Relaxed structures from a DFT study of the CsCl-type IrAl(110) / 7 atomic planes of N-terminated rock-salt TiN(111) / CsCl-type IrAl(110) junction

They can include metastable forms and reference structures, such as a clean host or a free molecule. Learned potentials proposed many of the starting structures, and made any amorphous part.

The stack (60 Al, 60 Ir, 40 N and 30 Ti atoms), relaxed in r2SCAN under constraints:
190
Lattice="5.1845 0 0 0 14.7647 0 0 0 41" pbc="T T F"
Ir 1.728 1.23 6.5
Al 4.32 1.23 6.5
Ir 0 3.691 6.5
Al 2.592 3.691 6.5
Al 0.864 6.152 6.5
Ir 3.456 6.152 6.5
Ir 1.728 8.613 6.5
Al 4.32 8.613 6.5
Ir 0 11.074 6.5
Al 2.592 11.074 6.5
Al 0.864 13.534 6.5
Ir 3.456 13.534 6.5
Ir 0 0 8.611
Al 2.592 0 8.611
Al 0.864 2.461 8.611
Ir 3.456 2.461 8.611
Ir 1.728 4.922 8.611
Al 4.32 4.922 8.611
Ir 0 7.382 8.611
Al 2.592 7.382 8.611
Al 0.864 9.843 8.611
Ir 3.456 9.843 8.611
Ir 1.728 12.304 8.611
Al 4.32 12.304 8.611
Ir 1.735 1.226 10.694
Al 4.33 1.234 10.718
Ir 0.01 3.688 10.703
Al 2.601 3.694 10.728
Al 0.861 6.138 10.69
Ir 3.438 6.133 10.679
Ir 1.705 8.632 10.724
Al 4.285 8.64 10.735
Ir 0.011 11.069 10.724
Al 0.865 13.535 10.733
Ir 3.463 13.534 10.702
Al 2.613 11.054 10.765
Ir 5.09 7.319 12.7
Ir 0.013 0.029 12.83
Al 2.605 0.005 12.789
Al 0.902 2.433 12.796
Ir 3.48 2.476 12.783
Ir 1.702 4.921 12.806
Al 2.483 7.416 12.782
Ir 1.73 12.3 12.798
Al 4.309 12.332 12.804
Al 4.309 4.895 12.876
Al 0.906 9.802 12.968
Ir 3.448 9.842 12.977
Ir 1.927 1.233 14.817
Ir 0.169 3.521 14.823
Ir 3.366 6.375 14.758
Ir 3.448 13.601 14.804
Ir 0.012 11.272 14.851
Al 2.735 3.839 15.038
Ir 5.115 8.574 14.983
Al 0.864 13.657 15.049
Al 0.744 6.084 15.072
Al 2.578 11.258 15.227
Al 2.384 8.572 15.436
Al 4.477 1.18 15.494
N 2.823 1.195 16.749
N 0.052 2.607 16.745
N 2.699 9.988 16.728
N 2.7 12.888 16.722
N 0.176 14.427 16.738
N 2.748 7.101 16.791
N 2.753 4.094 16.91
N 0.191 5.65 16.878
N 0.192 8.493 16.942
N 0.14 11.49 16.877
Ti 0.989 4.084 17.709
Ti 1.093 1.151 17.81
Ti 3.613 5.623 17.798
Ti 3.59 14.363 17.757
Ti 3.663 8.546 17.934
Ti 0.968 10.036 17.854
Ti 3.61 11.474 17.907
Ti 1.004 12.954 17.907
Ti 3.597 2.633 17.986
Ti 1.03 7.067 18.023
N 4.488 1.14 19.113
N 1.873 2.633 19.126
N 4.454 12.96 19.132
N 1.902 14.443 19.106
N 4.506 4.117 19.156
N 1.916 5.58 19.177
N 4.468 7.061 19.188
N 1.898 8.54 19.213
N 4.474 10.01 19.186
N 1.871 11.474 19.151
Ti 0.213 2.618 20.344
Ti 0.112 14.445 20.309
Ti 2.779 1.134 20.364
Ti 2.715 4.109 20.364
Ti 0.164 5.587 20.379
Ti 2.816 7.05 20.447
Ti 0.159 8.539 20.422
Ti 2.73 10.024 20.392
Ti 0.175 11.475 20.378
Ti 2.729 12.97 20.36
N 1.021 1.153 21.548
N 3.617 2.62 21.554
N 1.067 4.098 21.593
N 3.621 5.588 21.618
N 1.013 7.044 21.643
N 3.634 8.544 21.638
N 1.017 10.042 21.638
N 3.594 11.499 21.608
N 1.013 12.96 21.583
N 3.618 14.442 21.567
Ti 4.525 4.1 22.725
Ti 1.892 8.539 22.828
Ti 4.472 13.001 22.78
Ti 1.866 14.447 22.79
Ti 4.491 1.144 22.896
Ti 4.436 10 22.88
Ti 1.935 2.642 22.975
Ti 1.853 5.572 22.973
Ti 4.501 7.108 23.009
Ti 1.883 11.502 22.974
N 0.197 2.636 23.802
N 0.136 14.453 23.841
N 2.743 1.089 23.878
N 2.733 7.075 23.941
N 2.733 10.034 23.869
N 2.909 4.079 23.988
N 0.126 5.489 23.992
N 0.208 8.599 24.029
N 2.751 12.997 24.002
N 0.142 11.581 24.126
Al 3.761 5.332 25.353
Al 0.405 10.111 25.513
Al 3.997 12.5 25.5
Al 2.368 0.385 25.633
Al 0.288 2.718 25.671
Al 2.177 7.672 25.699
Ir 4.994 0.123 25.834
Ir 2.828 2.968 25.834
Ir 1.445 12.512 25.802
Ir 1.127 5.335 25.884
Ir 4.76 7.734 25.907
Ir 2.98 10.084 25.911
Al 3.906 1.537 27.753
Ir 4.816 11.379 27.835
Ir 3.076 13.825 27.819
Ir 1.327 1.536 27.87
Al 2.119 4.033 27.875
Ir 4.723 3.989 27.88
Ir 3.03 6.442 27.865
Al 0.419 6.476 27.908
Ir 1.307 8.919 27.934
Al 3.905 8.912 27.905
Al 2.205 11.378 27.873
Al 0.515 13.79 27.869
Al 2.19 0.301 29.944
Ir 4.771 0.299 29.947
Al 0.437 2.755 29.949
Al 3.925 12.611 29.947
Ir 3.034 2.756 29.966
Ir 1.299 5.221 29.984
Al 3.888 5.215 29.969
Al 2.174 7.677 29.968
Ir 4.756 7.681 29.997
Al 0.453 10.153 29.972
Ir 3.057 10.157 29.982
Ir 1.334 12.605 29.973
Ir 1.314 1.532 32.072
Al 3.906 1.532 32.072
Al 2.178 3.992 32.072
Ir 4.77 3.992 32.072
Al 0.449 6.453 32.072
Ir 3.042 6.453 32.072
Ir 1.314 8.914 32.072
Al 3.906 8.914 32.072
Al 2.178 11.375 32.072
Ir 4.77 11.375 32.072
Al 0.449 13.836 32.072
Ir 3.042 13.836 32.072
Al 2.178 0.301 34.184
Ir 4.77 0.301 34.184
Al 0.449 2.762 34.184
Ir 3.042 2.762 34.184
Ir 1.314 5.223 34.184
Al 3.906 5.223 34.184
Al 2.178 7.684 34.184
Ir 4.77 7.684 34.184
Al 0.449 10.144 34.184
Ir 3.042 10.144 34.184
Ir 1.314 12.605 34.184
Al 3.906 12.605 34.184

The stack (58 Al, 58 Ir, 40 N and 30 Ti atoms), relaxed in r2SCAN under constraints:
186
Lattice="5.1845 0 0 0 14.7647 0 0 0 41" pbc="T T F"
Ir 1.728 1.23 6.5
Al 4.32 1.23 6.5
Ir 0 3.691 6.5
Al 2.592 3.691 6.5
Al 0.864 6.152 6.5
Ir 3.456 6.152 6.5
Ir 1.728 8.613 6.5
Al 4.32 8.613 6.5
Ir 0 11.074 6.5
Al 2.592 11.074 6.5
Al 0.864 13.534 6.5
Ir 3.456 13.534 6.5
Ir 0 0 8.611
Al 2.592 0 8.611
Al 0.864 2.461 8.611
Ir 3.456 2.461 8.611
Ir 1.728 4.922 8.611
Al 4.32 4.922 8.611
Ir 0 7.382 8.611
Al 2.592 7.382 8.611
Al 0.864 9.843 8.611
Ir 3.456 9.843 8.611
Ir 1.728 12.304 8.611
Al 4.32 12.304 8.611
Ir 1.711 1.221 10.692
Al 4.297 1.22 10.693
Al 2.58 3.693 10.696
Ir 5.171 3.697 10.672
Al 0.859 6.192 10.733
Ir 3.452 6.168 10.709
Ir 1.751 8.631 10.724
Ir 0.01 11.058 10.741
Al 0.866 13.499 10.727
Ir 3.463 13.522 10.688
Al 4.337 8.638 10.779
Al 2.618 11.05 10.772
Al 0.813 2.481 12.742
Al 4.327 4.913 12.743
Ir 3.428 2.46 12.778
Ir 1.704 4.906 12.774
Ir 0.074 7.394 12.84
Al 2.638 7.435 12.838
Ir 1.717 12.299 12.804
Al 2.553 14.747 12.793
Ir 5.125 14.759 12.758
Ir 3.521 9.845 12.946
Al 4.332 12.232 12.91
Al 0.924 9.849 13.017
Ir 1.564 1.313 14.729
Ir 3.473 6.047 14.725
Ir 5.102 3.68 14.783
Al 0.834 13.488 14.844
Ir 3.374 13.558 14.82
Al 4.169 1.217 15
Al 2.493 3.705 15.008
Al 0.865 6.146 15.02
Ir 2 8.462 14.992
Al 4.248 10.362 15.333
N 0.746 10.357 16.449
N 3.551 11.831 16.423
N 3.695 0.041 16.534
N 3.626 3.063 16.48
N 1.024 4.527 16.467
N 0.953 7.39 16.546
N 3.494 8.968 16.469
N 0.941 1.48 16.668
N 3.588 5.977 16.722
N 0.928 13.323 16.68
Ti 2.679 1.504 17.518
Ti 2.706 13.313 17.499
Ti 0.123 3.014 17.598
Ti 2.692 7.454 17.561
Ti 0.062 8.895 17.565
Ti 0.09 11.835 17.597
Ti 2.723 4.517 17.736
Ti 0.105 5.957 17.725
Ti 2.607 10.404 17.659
Ti 0.138 0.035 17.782
N 1.874 0.044 18.888
N 4.415 1.538 18.899
N 1.836 2.999 18.892
N 4.44 4.484 18.924
N 1.842 5.974 18.93
N 4.397 7.45 18.932
N 1.775 8.912 18.861
N 4.363 10.365 18.866
N 1.791 11.858 18.873
N 4.387 13.309 18.901
Ti 3.509 0.051 20.127
Ti 0.975 1.532 20.119
Ti 3.602 2.987 20.102
Ti 0.935 4.504 20.149
Ti 3.492 8.916 20.121
Ti 0.86 10.351 20.117
Ti 3.548 11.86 20.072
Ti 0.984 13.316 20.107
Ti 3.535 5.954 20.163
Ti 1.012 7.449 20.151
N 0.1 0.041 21.347
N 2.708 1.507 21.339
N 0.072 2.998 21.34
N 2.71 4.507 21.348
N 2.654 10.349 21.329
N 0.054 11.845 21.314
N 2.675 13.332 21.324
N 0.114 5.955 21.367
N 2.656 7.453 21.421
N 0.08 8.904 21.365
Ti 1.81 3.01 22.467
Ti 4.402 7.427 22.509
Ti 1.819 11.85 22.484
Ti 4.384 13.296 22.535
Ti 1.81 0.036 22.644
Ti 4.455 1.535 22.671
Ti 4.426 4.465 22.668
Ti 4.411 10.367 22.673
Ti 1.839 5.999 22.756
Ti 1.884 8.865 22.931
N 3.491 11.833 23.527
N 0.993 1.55 23.556
N 1.012 4.477 23.58
N 3.447 2.991 23.711
N 3.601 8.896 23.74
N 0.975 10.451 23.71
N 3.513 0.008 23.791
N 3.597 5.945 23.794
N 0.858 7.402 23.832
N 0.932 13.294 23.781
Al 3.07 1.751 25.206
Al 4.675 6.753 25.209
Ir 5.174 9.309 25.187
Al 1.19 11.669 25.23
Al 4.735 14.101 25.223
Al 1.286 4.211 25.385
Ir 3.887 4.203 25.392
Ir 0.491 1.723 25.531
Ir 3.763 11.764 25.512
Ir 2.121 14.116 25.468
Al 1.286 7.985 27.191
Ir 0.374 5.544 27.348
Al 2.926 5.58 27.308
Ir 3.835 7.94 27.373
Ir 2.03 10.403 27.403
Al 4.651 10.363 27.39
Al 1.262 0.555 27.508
Ir 3.828 0.576 27.468
Ir 2.143 3.051 27.491
Al 4.713 3.059 27.454
Ir 0.376 12.888 27.464
Al 2.942 12.894 27.503
Al 1.237 4.307 29.516
Ir 3.836 4.293 29.535
Ir 2.09 6.739 29.49
Al 4.685 6.759 29.479
Ir 0.373 9.189 29.531
Al 2.96 9.174 29.483
Al 1.236 11.615 29.511
Ir 3.828 11.637 29.531
Al 4.696 14.109 29.547
Ir 0.38 1.82 29.551
Al 2.981 1.821 29.553
Ir 2.104 14.109 29.573
Al 1.239 0.582 31.632
Ir 3.831 0.582 31.632
Ir 2.103 3.043 31.632
Al 4.695 3.043 31.632
Ir 0.375 5.504 31.632
Al 2.967 5.504 31.632
Al 1.239 7.964 31.632
Ir 3.831 7.964 31.632
Ir 2.103 10.425 31.632
Al 4.695 10.425 31.632
Ir 0.375 12.886 31.632
Al 2.967 12.886 31.632
Ir 0.375 1.812 33.743
Al 2.967 1.812 33.743
Al 1.239 4.273 33.743
Ir 3.831 4.273 33.743
Ir 2.103 6.734 33.743
Al 4.695 6.734 33.743
Ir 0.375 9.195 33.743
Al 2.967 9.195 33.743
Al 1.239 11.656 33.743
Ir 3.831 11.656 33.743
Ir 2.103 14.116 33.743
Al 4.695 14.116 33.743

The stack (59 Al, 59 Ir, 40 N and 30 Ti atoms), relaxed in r2SCAN under constraints:
188
Lattice="5.1845 0 0 0 14.7647 0 0 0 41" pbc="T T F"
Ir 1.728 1.23 6.5
Al 4.32 1.23 6.5
Ir 0 3.691 6.5
Al 2.592 3.691 6.5
Al 0.864 6.152 6.5
Ir 3.456 6.152 6.5
Ir 1.728 8.613 6.5
Al 4.32 8.613 6.5
Ir 0 11.074 6.5
Al 2.592 11.074 6.5
Al 0.864 13.534 6.5
Ir 3.456 13.534 6.5
Ir 0 0 8.611
Al 2.592 0 8.611
Al 0.864 2.461 8.611
Ir 3.456 2.461 8.611
Ir 1.728 4.922 8.611
Al 4.32 4.922 8.611
Ir 0 7.382 8.611
Al 2.592 7.382 8.611
Al 0.864 9.843 8.611
Ir 3.456 9.843 8.611
Ir 1.728 12.304 8.611
Al 4.32 12.304 8.611
Ir 1.743 1.243 10.69
Al 4.325 1.257 10.717
Al 2.584 3.715 10.746
Ir 5.171 3.705 10.712
Ir 3.454 6.145 10.731
Ir 1.749 8.611 10.705
Al 4.32 8.593 10.738
Al 2.584 11.06 10.725
Ir 5.175 11.068 10.692
Al 0.871 13.527 10.7
Ir 3.451 13.525 10.69
Al 0.869 6.142 10.752
Ir 0.017 14.756 12.732
Al 2.613 0.001 12.759
Al 0.868 2.459 12.795
Ir 3.463 2.491 12.827
Ir 5.172 7.406 12.793
Ir 3.439 9.845 12.827
Al 0.829 9.879 12.784
Ir 1.704 12.297 12.827
Al 4.313 12.278 12.779
Ir 1.771 4.879 12.865
Al 2.572 7.27 12.946
Al 4.364 5.003 12.994
Ir 1.76 1.138 14.741
Ir 3.557 13.54 14.749
Ir 1.577 8.735 14.79
Ir 5.101 11.119 14.843
Al 4.311 1.21 14.909
Ir 0.08 3.51 14.92
Al 4.181 8.306 14.911
Al 2.701 3.999 15.072
Al 2.567 11.074 15.103
Al 0.965 13.507 15.127
N 1.455 3.317 16.515
N 3.971 4.632 16.483
N 1.372 11.981 16.49
N 1.325 0.199 16.598
N 3.943 10.583 16.602
N 4.029 1.664 16.721
N 1.421 6.154 16.712
N 4.033 7.664 16.654
N 1.444 9.127 16.745
N 4.046 13.54 16.731
Ti 4.905 6.131 17.488
Ti 2.277 1.705 17.567
Ti 2.28 7.59 17.607
Ti 4.868 3.195 17.671
Ti 2.282 4.698 17.739
Ti 4.894 9.109 17.717
Ti 4.86 12.044 17.684
Ti 2.325 13.546 17.657
Ti 4.872 0.238 17.801
Ti 2.291 10.557 17.828
N 3.14 3.194 18.932
N 0.55 4.686 18.937
N 3.108 0.234 18.971
N 0.57 1.734 18.96
N 3.171 6.161 18.96
N 0.563 7.632 18.981
N 3.15 9.105 19.002
N 0.548 10.58 19.006
N 3.148 12.061 18.99
N 0.553 13.51 18.979
Ti 4.05 4.677 20.15
Ti 1.39 0.24 20.195
Ti 3.96 1.728 20.152
Ti 1.454 3.187 20.175
Ti 1.368 6.155 20.175
Ti 3.997 7.646 20.166
Ti 4.024 10.591 20.227
Ti 1.404 12.083 20.213
Ti 4.005 13.514 20.212
Ti 1.454 9.099 20.256
N 4.861 0.246 21.41
N 2.278 1.728 21.391
N 4.87 3.206 21.365
N 2.28 4.675 21.366
N 4.913 6.151 21.399
N 2.285 7.638 21.425
N 4.857 9.091 21.45
N 2.302 10.587 21.448
N 2.261 13.541 21.437
N 4.867 12.083 21.453
Ti 3.188 6.15 22.534
Ti 3.14 0.279 22.6
Ti 0.53 1.727 22.622
Ti 0.552 10.586 22.646
Ti 3.157 3.194 22.713
Ti 3.097 12.047 22.703
Ti 0.601 4.688 22.79
Ti 0.524 7.621 22.779
Ti 3.168 9.152 22.823
Ti 0.552 13.549 22.779
N 4.048 4.69 23.614
N 3.983 1.74 23.661
N 1.408 3.141 23.698
N 1.393 9.124 23.743
N 1.392 12.074 23.688
N 1.414 0.281 23.828
N 1.573 6.129 23.799
N 3.979 7.536 23.803
N 4.057 10.644 23.842
N 3.993 13.625 23.948
Al 2.442 7.373 25.172
Al 4.266 12.156 25.331
Al 2.673 14.545 25.317
Al 1.045 2.425 25.452
Al 4.145 4.762 25.484
Al 0.86 9.713 25.511
Ir 1.5 5.011 25.645
Ir 0.119 14.557 25.622
Ir 3.667 2.17 25.656
Ir 4.99 7.38 25.697
Ir 3.439 9.778 25.723
Ir 1.656 12.127 25.726
Ir 1.752 1.103 27.638
Al 2.581 3.582 27.569
Al 4.374 1.068 27.687
Ir 0.003 3.58 27.687
Ir 3.398 6.033 27.692
Al 0.794 6.075 27.688
Ir 1.706 8.484 27.68
Al 4.281 8.519 27.723
Al 2.583 10.954 27.72
Al 0.881 13.42 27.691
Ir 3.49 13.42 27.65
Ir 5.17 10.962 27.75
Al 0.866 2.345 29.76
Ir 3.447 2.343 29.764
Ir 1.711 4.8 29.781
Al 4.298 4.799 29.764
Al 2.565 7.258 29.784
Ir 5.16 7.264 29.798
Al 0.851 9.72 29.783
Ir 3.434 9.724 29.812
Ir 1.734 12.2 29.798
Al 4.315 12.196 29.788
Ir 0.01 14.648 29.79
Al 2.602 14.654 29.763
Ir 1.719 1.114 31.888
Al 4.311 1.114 31.888
Al 2.583 3.575 31.888
Ir 5.175 3.575 31.888
Al 0.855 6.036 31.888
Ir 3.447 6.036 31.888
Ir 1.719 8.496 31.888
Al 4.311 8.496 31.888
Al 2.583 10.957 31.888
Ir 5.175 10.957 31.888
Al 0.855 13.418 31.888
Ir 3.447 13.418 31.888
Al 0.855 2.344 33.999
Ir 3.447 2.344 33.999
Ir 1.719 4.805 33.999
Al 4.311 4.805 33.999
Al 2.583 7.266 33.999
Ir 5.175 7.266 33.999
Al 0.855 9.727 33.999
Ir 3.447 9.727 33.999
Ir 1.719 12.188 33.999
Al 4.311 12.188 33.999
Al 2.583 14.648 33.999
Ir 5.175 14.648 33.999

One of the parted halves (30 Al, 30 Ir, 40 N and 30 Ti atoms), relaxed in r2SCAN with the first 24 atoms held:
130
Lattice="5.1845 0 0 0 14.7647 0 0 0 41" pbc="T T F"
Ir 1.728 1.23 6.5
Al 4.32 1.23 6.5
Ir 0 3.691 6.5
Al 2.592 3.691 6.5
Al 0.864 6.152 6.5
Ir 3.456 6.152 6.5
Ir 1.728 8.613 6.5
Al 4.32 8.613 6.5
Ir 0 11.074 6.5
Al 2.592 11.074 6.5
Al 0.864 13.534 6.5
Ir 3.456 13.534 6.5
Ir 0 0 8.611
Al 2.592 0 8.611
Al 0.864 2.461 8.611
Ir 3.456 2.461 8.611
Ir 1.728 4.922 8.611
Al 4.32 4.922 8.611
Ir 0 7.382 8.611
Al 2.592 7.382 8.611
Al 0.864 9.843 8.611
Ir 3.456 9.843 8.611
Ir 1.728 12.304 8.611
Al 4.32 12.304 8.611
Ir 1.737 1.235 10.718
Al 4.334 1.236 10.735
Al 2.58 3.691 10.739
Ir 5.184 3.693 10.736
Al 0.843 6.147 10.736
Ir 3.435 6.153 10.71
Ir 1.712 8.601 10.702
Al 4.316 8.603 10.711
Ir 0.013 11.076 10.688
Al 2.595 11.08 10.716
Al 0.883 13.541 10.714
Ir 3.472 13.535 10.701
Ir 3.461 9.837 12.75
Ir 0.051 0 12.806
Ir 3.447 2.457 12.813
Al 4.253 4.97 12.812
Al 2.562 7.381 12.808
Al 0.864 9.845 12.779
Ir 1.74 12.315 12.821
Al 4.351 12.279 12.777
Al 2.656 14.725 12.811
Al 0.868 2.451 12.927
Ir 1.691 4.932 12.861
Ir 5.137 7.381 12.852
Ir 4.96 3.868 14.844
Ir 1.785 8.669 14.776
Ir 0.01 11.015 14.779
Ir 3.644 13.415 14.804
Ir 1.953 1.024 14.854
Ir 3.321 6.243 14.876
Al 4.489 1.269 15.006
Al 2.398 3.608 15.035
Al 2.591 11.081 14.982
Al 0.767 6.255 15.18
Al 4.356 8.641 15.179
Al 1.014 13.419 15.314
N 4.637 7.174 16.551
N 2.033 5.764 16.665
N 4.572 10.154 16.658
N 2.049 11.673 16.743
N 4.655 13.266 16.682
N 1.875 14.673 16.689
N 2.04 2.896 16.789
N 4.657 4.302 16.828
N 2.06 8.725 16.812
N 4.585 1.349 16.873
Ti 2.846 1.358 17.723
Ti 0.281 11.643 17.713
Ti 2.927 13.179 17.701
Ti 0.284 2.844 17.793
Ti 2.921 4.318 17.849
Ti 2.895 7.249 17.758
Ti 0.355 8.748 17.789
Ti 2.894 10.222 17.843
Ti 0.314 5.771 17.89
Ti 0.266 14.648 17.919
N 3.768 11.705 19.046
N 1.163 1.363 19.118
N 3.761 2.83 19.117
N 1.174 4.311 19.116
N 3.771 5.786 19.096
N 1.179 7.262 19.074
N 3.769 8.731 19.069
N 1.153 10.207 19.06
N 1.155 13.166 19.07
N 3.719 14.646 19.095
Ti 2.026 2.85 20.324
Ti 2.05 5.799 20.325
Ti 4.625 7.264 20.317
Ti 2.02 8.728 20.312
Ti 4.605 10.206 20.311
Ti 2.011 11.686 20.269
Ti 4.612 13.151 20.324
Ti 2.037 14.641 20.335
Ti 4.609 1.37 20.354
Ti 4.637 4.327 20.366
N 0.303 8.75 21.444
N 2.899 10.219 21.435
N 0.296 11.693 21.429
N 2.888 13.162 21.432
N 0.292 14.638 21.449
N 2.886 1.352 21.462
N 0.294 2.832 21.476
N 2.898 4.314 21.474
N 0.306 5.795 21.468
N 2.904 7.277 21.46
Ti 1.141 1.358 23.004
Ti 3.737 2.84 23.011
Ti 1.147 4.315 23.013
Ti 3.738 5.794 23.008
Ti 1.144 7.269 22.997
Ti 3.732 8.744 22.983
Ti 1.139 10.218 22.972
Ti 3.727 11.689 22.971
Ti 1.136 13.168 22.978
Ti 3.733 14.645 22.997
N 4.61 10.223 23.747
N 2.014 11.694 23.742
N 4.606 13.163 23.75
N 4.606 1.353 23.772
N 2.016 2.832 23.776
N 4.612 4.315 23.781
N 2.021 5.796 23.774
N 4.614 7.275 23.766
N 2.018 8.751 23.756
N 2.012 14.639 23.759

One of the parted halves (30 Al and 30 Ir atoms), relaxed in r2SCAN with the first 24 atoms held:
60
Lattice="5.1845 0 0 0 14.7647 0 0 0 41" pbc="T T F"
Al 2.311 2.188 32.001
Ir 4.903 2.188 32.001
Al 0.583 4.649 32.001
Ir 3.175 4.649 32.001
Ir 1.447 7.11 32.001
Al 4.039 7.11 32.001
Al 2.311 9.57 32.001
Ir 4.903 9.57 32.001
Al 0.583 12.031 32.001
Ir 3.175 12.031 32.001
Ir 1.447 14.492 32.001
Al 4.039 14.492 32.001
Al 0.583 0.958 34.112
Ir 3.175 0.958 34.112
Ir 1.447 3.418 34.112
Al 4.039 3.418 34.112
Al 2.311 5.879 34.112
Ir 4.903 5.879 34.112
Al 0.583 8.34 34.112
Ir 3.175 8.34 34.112
Ir 1.447 10.801 34.112
Al 4.039 10.801 34.112
Al 2.311 13.262 34.112
Ir 4.903 13.262 34.112
Al 0.584 0.958 25.556
Al 4.042 3.42 25.557
Al 2.312 5.879 25.556
Al 0.586 8.342 25.556
Al 4.041 10.801 25.556
Al 2.314 13.263 25.556
Ir 3.177 0.96 25.77
Ir 1.45 3.418 25.77
Ir 4.905 5.882 25.77
Ir 3.178 8.34 25.77
Ir 1.449 10.803 25.77
Ir 4.906 13.262 25.77
Al 0.584 4.649 27.75
Al 2.312 9.571 27.75
Al 4.041 14.492 27.75
Al 2.312 2.188 27.751
Ir 4.905 2.189 27.838
Ir 3.176 4.649 27.838
Ir 1.448 7.11 27.838
Al 4.04 7.11 27.751
Ir 4.905 9.571 27.838
Al 0.584 12.032 27.751
Ir 3.177 12.032 27.838
Ir 1.448 14.493 27.838
Al 0.584 0.958 29.896
Ir 3.176 0.958 29.904
Ir 1.448 3.419 29.904
Al 4.04 3.419 29.896
Al 2.312 5.88 29.896
Ir 4.904 5.88 29.904
Al 0.584 8.34 29.896
Ir 3.176 8.34 29.904
Ir 1.448 10.801 29.904
Al 4.04 10.801 29.896
Al 2.312 13.262 29.896
Ir 4.904 13.262 29.904
